Relaxed structures: GaAs0.4375Sb0.5625/In0.5Al0.125Ga0.375As on InP(001)

Each layer is strained to the substrate's lattice, and an alloy is one quasirandom cell.

A superlattice of the two layers (Al3As33Ga31In14Sb15), relaxed in r2SCAN:
96
Lattice="8.3226 0 0 0 8.3226 0 0 0 35.3321" pbc="T T T"
Ga 4.188 4.143 0.741
Ga 8.294 4.185 0.689
Ga 0.05 8.309 0.743
Ga 4.103 0.012 0.814
As 2.053 0.007 2.188
Sb 2.06 4.17 2.21
Sb 6.265 0.015 2.301
Sb 6.264 4.139 2.308
Ga 2.072 6.351 3.628
Ga 2.008 1.992 3.674
Ga 6.242 6.242 3.822
Ga 6.352 2.073 3.894
As 0.09 2.06 5.226
Sb 4.109 2.062 5.258
Sb 0.065 6.254 5.27
Sb 4.09 6.26 5.271
Ga 0.108 0.112 6.712
Ga 0.119 4.043 6.693
Ga 4.049 0.005 6.836
Ga 4.033 4.155 6.808
As 2.038 0.031 8.219
Sb 6.277 0.034 8.198
As 2.037 4.127 8.22
Sb 6.274 4.13 8.202
Ga 1.986 6.242 9.532
Ga 2.066 2.076 9.623
Ga 6.368 6.259 9.707
Ga 6.248 2.065 9.795
As 4.107 2.058 11.044
As 0.05 2.062 11.064
As 0.072 6.266 11.071
Sb 4.123 6.252 11.066
Ga 0.044 4.157 12.37
Ga 0.108 0.013 12.477
Ga 4.043 0.116 12.54
Ga 4.135 4.034 12.466
Sb 6.281 4.114 13.925
Sb 6.251 0.042 13.95
As 2.061 0.065 13.996
Sb 2.055 4.126 13.997
Ga 6.21 6.232 15.419
Ga 2.101 6.352 15.362
Ga 1.988 2.003 15.54
Ga 6.357 2.083 15.562
Sb 0.009 6.267 16.887
As 0.005 2.05 16.99
Sb 4.178 2.134 17.014
Sb 4.139 6.189 16.975
In 8.287 0.041 18.649
In 8.32 4.112 18.59
Al 4.16 4.176 18.65
In 4.195 8.307 18.717
As 2.174 4.147 20.046
As 6.149 4.24 20.094
As 2.06 0.016 20.184
As 6.261 8.239 20.284
Ga 6.225 6.186 21.621
In 2.122 2.125 21.686
In 6.204 2.132 21.672
In 2.1 6.201 21.651
As 8.212 6.129 23.052
As 4.276 6.238 23.131
As 8.321 2.195 23.178
As 4.167 2.083 23.292
Ga 4.195 4.205 24.543
Ga 8.282 4.201 24.548
Al 4.198 8.281 24.548
In 8.282 8.287 24.55
As 2.081 4.266 25.832
As 6.235 4.168 25.941
As 2.189 8.214 25.936
As 6.129 0.002 26.045
In 2.117 2.115 27.342
Ga 6.203 2.119 27.343
Ga 2.119 6.201 27.322
Ga 6.208 6.211 27.331
As 0 6.229 28.597
As 8.21 2.085 28.723
As 4.165 6.12 28.725
As 4.275 2.199 28.845
In 8.267 4.206 30.236
In 4.194 8.282 30.205
In 8.275 8.271 30.206
Al 4.206 4.202 30.258
As 2.172 4.173 31.607
As 2.075 8.318 31.689
As 6.14 4.287 31.783
As 6.232 8.198 31.816
In 2.091 2.107 33.187
In 6.226 2.077 33.211
In 2.112 6.222 33.216
Ga 6.208 6.249 33.283
As 0.007 2.082 34.743
As 8.246 6.247 34.67
As 4.149 2.06 34.775
As 4.235 6.253 34.761
